Relaxed surfaces of Zr3Cr2Ga6 (Pmmn)

Miller indices refer to the conventional cell with roughly a = 5.3 Å, b = 8.7 Å, c = 7.7 Å. A slab's termination, or an adsorbate's site, needn't be the most stable one. Unless it was free, the lattice is the bulk crystal's, which may come from another functional.

A (011) slab (16 Cr, 48 Ga and 24 Zr atoms), relaxed in PBEsol:
88
Lattice="5.2989 0 0 0 23.1702 0 0 0 26.5042" pbc="T T F"
Cr 2.679 14.994 7.68
Cr 5.267 14.996 7.68
Ga 3.973 17.28 8.185
Ga 3.997 5.623 8.312
Ga 1.317 7.178 8.313
Ga 1.324 18.739 8.355
Ga 0.026 10.794 8.456
Ga 2.621 10.797 8.458
Ga 3.974 12.943 8.536
Ga 0.028 22.439 8.539
Ga 2.62 22.438 8.54
Ga 3.972 1.429 8.63
Zr 3.972 8.335 8.683
Zr 3.974 19.957 8.77
Ga 1.327 4.42 9.446
Ga 1.324 16.149 9.507
Zr 1.323 13.121 9.564
Zr 1.325 1.508 9.696
Zr 3.977 3.62 10.208
Zr 3.973 15.296 10.216
Cr 0.061 6.478 10.381
Cr 2.594 6.477 10.371
Zr 1.324 9.16 10.382
Cr 2.657 18.108 10.43
Cr 5.29 18.108 10.43
Zr 1.324 20.757 10.433
Zr 3.975 11.232 11.036
Zr 3.974 22.811 11.135
Ga 3.974 8.382 11.462
Ga 3.974 20.005 11.552
Ga 1.325 11.418 11.956
Ga 2.684 13.626 11.997
Ga 5.263 13.625 11.997
Ga 1.325 22.996 12.035
Ga 2.692 2.038 12.069
Ga 5.256 2.037 12.07
Ga 3.973 5.524 12.216
Zr 1.324 4.488 12.273
Zr 1.324 16.1 12.305
Ga 3.973 17.126 12.298
Ga 1.33 7.437 12.532
Ga 1.324 19.043 12.603
Cr 0.003 9.703 13.209
Cr 2.648 9.703 13.209
Cr 2.653 21.31 13.295
Cr 5.298 21.31 13.295
Ga 3.974 11.971 13.901
Ga 3.979 0.406 13.972
Zr 3.974 3.355 14.232
Ga 1.324 13.887 14.207
Zr 3.973 14.913 14.199
Ga 1.323 2.319 14.288
Ga 0.043 5.805 14.435
Ga 2.607 5.806 14.434
Ga 3.975 8.017 14.469
Ga 0.035 17.387 14.507
Ga 2.613 17.388 14.507
Ga 3.975 19.595 14.548
Ga 1.325 11.008 14.952
Ga 1.324 22.631 15.042
Zr 1.325 8.202 15.369
Zr 1.325 19.781 15.468
Cr 2.711 1.365 16.123
Cr 5.244 1.366 16.133
Zr 3.973 10.256 16.072
Cr 0.008 12.905 16.074
Cr 2.64 12.905 16.075
Zr 3.973 21.853 16.122
Zr 1.327 4.223 16.296
Zr 1.324 15.717 16.289
Zr 3.975 6.335 16.808
Zr 3.973 17.892 16.94
Ga 3.974 14.864 16.998
Ga 3.976 3.423 17.059
Zr 1.324 11.056 17.734
Zr 1.322 22.678 17.822
Ga 1.323 6.414 17.874
Ga 2.678 8.574 17.965
Ga 5.269 8.575 17.964
Ga 1.325 18.07 17.968
Ga 2.676 20.219 18.048
Ga 5.27 20.216 18.046
Ga 3.974 12.275 18.149
Ga 3.966 0.665 18.191
Ga 1.347 2.22 18.192
Ga 1.324 13.734 18.319
Cr 0.03 16.019 18.824
Cr 2.617 16.018 18.824

A (011) slab (16 Cr, 48 Ga and 24 Zr atoms), relaxed in PBEsol with the first 34 atoms held:
88
Lattice="5.2989 0 0 0 23.1702 0 0 0 25.8282" pbc="T T F"
Ga 3.974 8.418 10.774
Ga 3.974 20.003 10.774
Ga 2.701 2.097 11.37
Ga 5.247 2.097 11.37
Ga 1.325 11.489 11.423
Ga 2.701 13.682 11.37
Ga 5.247 13.682 11.37
Ga 1.325 23.074 11.423
Zr 1.325 4.519 11.535
Zr 1.325 16.104 11.535
Ga 3.974 5.54 11.599
Ga 3.974 17.125 11.599
Ga 1.325 7.418 11.9
Ga 1.325 19.003 11.9
Cr 0 9.714 12.576
Cr 2.649 9.714 12.576
Cr 0 21.299 12.576
Cr 2.649 21.299 12.576
Ga 3.974 0.425 13.252
Ga 3.974 12.01 13.252
Ga 1.325 2.303 13.554
Zr 3.974 3.324 13.617
Ga 1.325 13.888 13.554
Zr 3.974 14.909 13.617
Ga 3.974 7.939 13.729
Ga 3.974 19.524 13.729
Ga 0.052 5.747 13.782
Ga 2.597 5.747 13.782
Ga 0.052 17.332 13.782
Ga 2.597 17.332 13.782
Ga 1.325 11.01 14.378
Ga 1.325 22.595 14.378
Zr 1.325 8.123 14.736
Zr 1.325 19.708 14.736
Ga 3.974 5.715 7.609
Ga 3.974 17.3 7.609
Ga 1.325 7.273 7.688
Ga 1.325 18.858 7.688
Ga 0.028 10.899 7.863
Ga 2.621 10.899 7.863
Ga 0.028 22.485 7.863
Ga 2.621 22.485 7.863
Ga 3.974 1.476 7.961
Zr 3.974 8.417 8.031
Ga 3.974 13.061 7.961
Zr 3.974 20.002 8.031
Ga 1.325 4.477 8.736
Ga 1.325 16.063 8.736
Zr 1.325 1.549 9.014
Zr 1.325 13.134 9.014
Zr 3.974 3.698 9.512
Zr 3.974 15.283 9.512
Cr 0.027 6.506 9.713
Cr 2.622 6.506 9.713
Cr 0.027 18.091 9.713
Cr 2.622 18.091 9.713
Zr 1.325 9.227 9.777
Zr 1.325 20.812 9.777
Zr 3.974 11.244 10.452
Zr 3.974 22.829 10.452
Cr 0.002 1.329 15.439
Cr 2.648 1.329 15.439
Zr 3.974 10.235 15.384
Cr 0.002 12.914 15.439
Cr 2.648 12.914 15.439
Zr 3.974 21.82 15.384
Zr 1.325 4.131 15.633
Zr 1.325 15.716 15.633
Zr 3.974 6.29 16.208
Zr 3.974 17.875 16.208
Ga 3.974 3.271 16.391
Ga 3.974 14.856 16.391
Zr 1.325 11.071 17.131
Zr 1.325 22.656 17.131
Ga 1.325 6.486 17.261
Ga 2.681 8.618 17.31
Ga 5.267 8.618 17.31
Ga 1.325 18.071 17.261
Ga 2.681 20.203 17.31
Ga 5.267 20.203 17.31
Ga 3.974 0.657 17.494
Ga 3.974 12.242 17.494
Ga 1.325 2.173 17.675
Ga 1.325 13.758 17.675
Cr 0.034 4.47 18.176
Cr 2.616 4.47 18.176
Cr 0.034 16.055 18.176
Cr 2.616 16.055 18.176

A (010) slab (16 Cr, 48 Ga and 24 Zr atoms), relaxed in PBEsol with the first 44 atoms held:
88
Lattice="5.2989 0 0 0 15.3869 0 0 0 30.7192" pbc="T T F"
Ga 3.974 0.487 11.831
Zr 1.325 1.678 11.831
Ga 0.052 4.157 11.831
Ga 2.597 4.157 11.831
Ga 1.325 6.674 11.831
Ga 3.974 8.18 11.831
Zr 1.325 9.371 11.831
Ga 0.052 11.85 11.831
Ga 2.597 11.85 11.831
Ga 1.325 14.368 11.831
Ga 3.974 5.653 13.435
Ga 3.974 13.346 13.435
Zr 3.974 2.672 13.752
Zr 3.974 10.365 13.752
Cr 0 0 13.996
Cr 2.649 0 13.996
Cr 0 7.693 13.996
Cr 2.649 7.693 13.996
Zr 1.325 5.022 14.241
Zr 1.325 12.715 14.241
Ga 1.325 2.041 14.558
Ga 1.325 9.734 14.558
Ga 3.974 1.019 16.162
Ga 2.701 3.537 16.162
Ga 5.247 3.537 16.162
Zr 3.974 6.016 16.162
Ga 1.325 7.207 16.162
Ga 3.974 8.713 16.162
Ga 2.701 11.23 16.162
Ga 5.247 11.23 16.162
Zr 3.974 13.709 16.162
Ga 1.325 14.9 16.162
Ga 1.325 2.041 17.766
Ga 1.325 9.734 17.766
Zr 1.325 5.022 18.083
Zr 1.325 12.715 18.083
Cr 0 0 18.327
Cr 2.649 0 18.327
Cr 0 7.693 18.327
Cr 2.649 7.693 18.327
Zr 3.974 2.672 18.572
Zr 3.974 10.365 18.572
Ga 3.974 5.653 18.888
Ga 3.974 13.346 18.888
Ga 2.695 3.437 7.279
Ga 5.254 3.437 7.279
Ga 2.695 11.131 7.279
Ga 5.254 11.131 7.279
Ga 3.974 0.998 7.635
Zr 3.974 5.957 7.587
Ga 1.325 7.186 7.595
Ga 3.974 8.691 7.635
Zr 3.974 13.651 7.587
Ga 1.325 14.879 7.595
Ga 1.325 2.032 9.027
Ga 1.325 9.725 9.027
Zr 1.325 4.983 9.347
Zr 1.325 12.677 9.347
Cr 0.019 -0.001 9.727
Cr 2.63 -0.001 9.727
Cr 0.019 7.692 9.727
Cr 2.63 7.692 9.727
Zr 3.974 2.666 9.934
Zr 3.974 10.359 9.934
Ga 3.974 5.634 10.245
Ga 3.974 13.328 10.245
Ga 1.325 6.636 20.414
Ga 1.325 14.329 20.414
Ga 3.974 0.505 20.461
Zr 1.325 1.7 20.497
Ga 3.974 8.199 20.461
Zr 1.325 9.393 20.497
Ga 0.018 4.18 20.555
Ga 2.631 4.18 20.555
Ga 0.018 11.873 20.555
Ga 2.631 11.873 20.555
Zr 3.974 2.585 22.421
Zr 3.974 10.278 22.421
Cr 0.176 0.02 22.544
Cr 2.473 0.02 22.544
Cr 0.176 7.714 22.544
Cr 2.473 7.714 22.544
Ga 3.974 5.568 22.558
Ga 3.974 13.262 22.558
Zr 1.325 4.947 22.889
Zr 1.325 12.64 22.889
Ga 1.325 2.165 23.369
Ga 1.325 9.858 23.369

A (100) slab (16 Cr, 48 Ga and 24 Zr atoms), relaxed in PBEsol:
88
Lattice="8.6617 0 0 0 15.3869 0 0 0 25.5979" pbc="T T F"
Ga 2.165 1.858 7.16
Ga 2.165 10.973 7.479
Cr 0.328 0.179 8.058
Cr 4.003 0.179 8.058
Ga 4.925 13.297 8.638
Ga 8.068 13.297 8.638
Ga 6.496 0.462 8.741
Ga 4.926 5.695 8.723
Ga 8.066 5.695 8.723
Zr 4.531 2.653 8.794
Zr 8.462 2.653 8.794
Zr 4.572 10.297 8.843
Zr 8.421 10.297 8.843
Zr 2.165 6.095 8.873
Ga 6.496 8.045 8.93
Zr 2.165 13.723 8.883
Ga 2.165 8.783 9.184
Ga 2.165 1.074 9.559
Ga 2.165 3.62 9.913
Ga 6.496 11.869 10.038
Ga 6.496 4.146 10.052
Ga 2.165 11.269 10.051
Cr 4.356 15.356 10.172
Cr 8.637 15.356 10.172
Cr 0.032 7.672 10.252
Cr 4.299 7.672 10.252
Zr 6.496 1.71 11.443
Zr 0.225 4.987 11.441
Zr 4.106 4.987 11.441
Ga 6.496 6.635 11.372
Zr 6.496 9.396 11.387
Zr 0.226 12.7 11.441
Zr 4.105 12.7 11.441
Ga 0.524 2.061 11.494
Ga 3.807 2.061 11.494
Ga 2.165 7.097 11.525
Ga 0.551 9.798 11.483
Ga 3.78 9.798 11.483
Ga 6.496 14.381 11.533
Ga 2.165 14.802 11.587
Cr 4.362 7.661 12.62
Cr 8.63 7.661 12.62
Ga 6.496 4.155 12.739
Ga 6.496 11.84 12.705
Ga 2.165 3.54 12.852
Ga 2.165 11.242 12.885
Cr 0.032 0.034 12.97
Cr 4.299 0.034 12.97
Ga 6.496 8.279 14.002
Ga 6.496 0.598 14.065
Zr 4.556 2.707 14.149
Zr 8.437 2.707 14.149
Ga 4.854 5.633 14.096
Ga 8.138 5.633 14.096
Zr 2.165 5.985 14.147
Ga 2.165 8.701 14.057
Zr 4.557 10.381 14.149
Zr 8.436 10.381 14.149
Ga 4.882 13.283 14.107
Ga 8.111 13.283 14.107
Ga 2.165 1.06 14.219
Zr 2.165 13.685 14.203
Cr 4.363 0.023 15.338
Cr 8.63 0.023 15.338
Cr 0.025 7.726 15.417
Cr 4.306 7.726 15.417
Ga 2.165 3.549 15.539
Ga 6.496 11.812 15.539
Ga 2.165 11.212 15.551
Ga 6.496 4.074 15.679
Ga 6.496 6.621 16.031
Ga 6.496 14.298 16.405
Zr 6.496 1.598 16.717
Zr 6.496 9.358 16.707
Zr 0.241 12.785 16.747
Zr 4.089 12.785 16.747
Ga 2.165 15.036 16.661
Zr 0.2 5.042 16.796
Zr 4.131 5.042 16.796
Ga 2.165 7.234 16.848
Ga 0.595 2 16.867
Ga 3.735 2 16.867
Ga 0.594 9.785 16.951
Ga 3.737 9.785 16.951
Cr 4.659 7.516 17.532
Cr 8.334 7.516 17.532
Ga 6.496 12.108 18.11
Ga 6.496 5.842 18.432

A (001) slab (8 Cr, 24 Ga and 12 Zr atoms), relaxed in PBEsol:
44
Lattice="5.2989 0 0 0 8.6617 0 0 0 29.7665" pbc="T T F"
Ga 2.76 6.496 7.531
Ga 5.189 6.496 7.531
Zr 3.974 0.317 8.541
Zr 3.974 4.014 8.541
Ga 1.325 4.849 8.847
Ga 1.325 8.144 8.847
Zr 1.325 2.165 9.41
Ga 3.974 6.496 10.039
Ga 3.974 2.165 10.62
Cr 0.063 0.01 11.031
Cr 2.586 0.01 11.031
Cr 0.063 4.321 11.031
Cr 2.586 4.321 11.031
Ga 1.325 6.496 11.51
Ga 1.325 2.165 12.094
Zr 3.974 6.496 12.737
Ga 3.974 0.557 13.048
Ga 3.974 3.774 13.048
Zr 1.325 4.582 13.715
Zr 1.325 8.41 13.715
Ga 0.046 2.165 14.563
Ga 2.604 2.165 14.563
Ga 2.695 6.496 15.204
Ga 5.253 6.496 15.204
Zr 3.974 0.251 16.052
Zr 3.974 4.08 16.052
Ga 1.325 4.888 16.719
Ga 1.325 8.105 16.719
Zr 1.325 2.165 17.029
Ga 3.974 6.496 17.672
Ga 3.974 2.165 18.257
Cr 2.713 4.341 18.736
Cr 5.236 4.341 18.736
Cr 2.713 8.651 18.736
Cr 5.236 8.651 18.736
Ga 1.325 6.496 19.147
Ga 1.325 2.165 19.727
Zr 3.975 6.496 20.357
Ga 3.974 0.518 20.919
Ga 3.974 3.813 20.919
Zr 1.325 4.648 21.225
Zr 1.325 8.345 21.225
Ga 0.11 2.165 22.235
Ga 2.539 2.165 22.236

A (021) slab (16 Cr, 48 Ga and 24 Zr atoms), relaxed in PBEsol:
88
Lattice="5.2989 0 0 0 17.6573 0 0 0 29.6183" pbc="T T F"
Ga 1.325 12.257 7.594
Ga 1.324 9.591 7.653
Zr 3.974 3.944 7.833
Ga 1.328 0.461 8.025
Zr 3.974 8.768 8.135
Zr 3.974 13.066 8.137
Ga 1.324 4.082 8.693
Ga 0.009 15.555 8.686
Ga 2.64 15.555 8.685
Ga 5.257 6.307 8.949
Ga 2.693 6.306 8.951
Cr 2.816 2.151 9.269
Cr 5.132 2.151 9.269
Cr 2.659 10.967 9.276
Cr 5.29 10.967 9.276
Ga 3.974 17.623 9.523
Zr 1.325 13.474 10.139
Zr 1.325 8.482 10.257
Ga 3.975 4.15 10.619
Ga 3.974 9.427 10.717
Zr 1.324 17.411 10.676
Ga 3.974 12.468 10.887
Ga 1.324 2.711 11.277
Ga 1.324 5.749 11.291
Zr 3.974 15.305 11.347
Ga 1.324 11.164 11.595
Zr 3.974 1.681 11.83
Zr 3.974 6.707 11.785
Ga 1.324 15.1 12.352
Ga 0.057 8.943 12.788
Ga 2.592 8.943 12.788
Cr 0.062 4.266 12.907
Cr 2.587 4.266 12.907
Cr 0.014 13.086 12.973
Cr 2.635 13.086 12.972
Ga 2.692 17.201 13.083
Ga 5.255 17.201 13.083
Ga 3.974 11.045 13.497
Zr 1.325 6.734 13.903
Zr 1.325 1.799 14.026
Ga 3.973 15.025 14.293
Ga 3.974 2.769 14.364
Ga 3.974 5.724 14.52
Zr 1.325 10.884 14.457
Ga 1.325 13.727 15.098
Zr 3.974 8.567 15.161
Ga 1.324 4.427 15.326
Ga 1.325 16.682 15.254
Zr 3.974 17.652 15.592
Zr 3.974 12.717 15.716
Ga 1.325 8.406 16.121
Ga 0.043 2.25 16.535
Ga 2.606 2.25 16.535
Cr 2.663 6.365 16.645
Cr 5.285 6.365 16.646
Cr 2.711 15.185 16.711
Cr 5.237 15.185 16.711
Ga 2.707 10.508 16.83
Ga 5.242 10.508 16.83
Ga 3.974 4.351 17.266
Zr 1.324 0.113 17.788
Zr 1.324 12.744 17.834
Ga 3.973 8.287 18.023
Zr 1.324 4.147 18.271
Ga 3.974 13.702 18.327
Ga 3.974 16.74 18.341
Ga 1.325 6.983 18.731
Zr 3.974 2.04 18.942
Ga 1.325 10.024 18.901
Ga 1.325 15.301 18.999
Zr 3.975 10.969 19.361
Zr 3.975 5.977 19.479
Ga 1.324 1.828 20.096
Cr 0.009 8.484 20.342
Cr 2.64 8.484 20.342
Cr 0.167 17.3 20.35
Cr 2.483 17.301 20.35
Ga 0.043 13.145 20.667
Ga 2.607 13.144 20.669
Ga 2.659 3.896 20.932
Ga 5.289 3.896 20.933
Ga 3.974 15.369 20.925
Zr 1.325 6.385 21.481
Zr 1.325 10.683 21.484
Ga 3.977 1.332 21.593
Zr 1.325 15.507 21.785
Ga 3.974 7.194 22.024
Ga 3.974 9.86 21.965
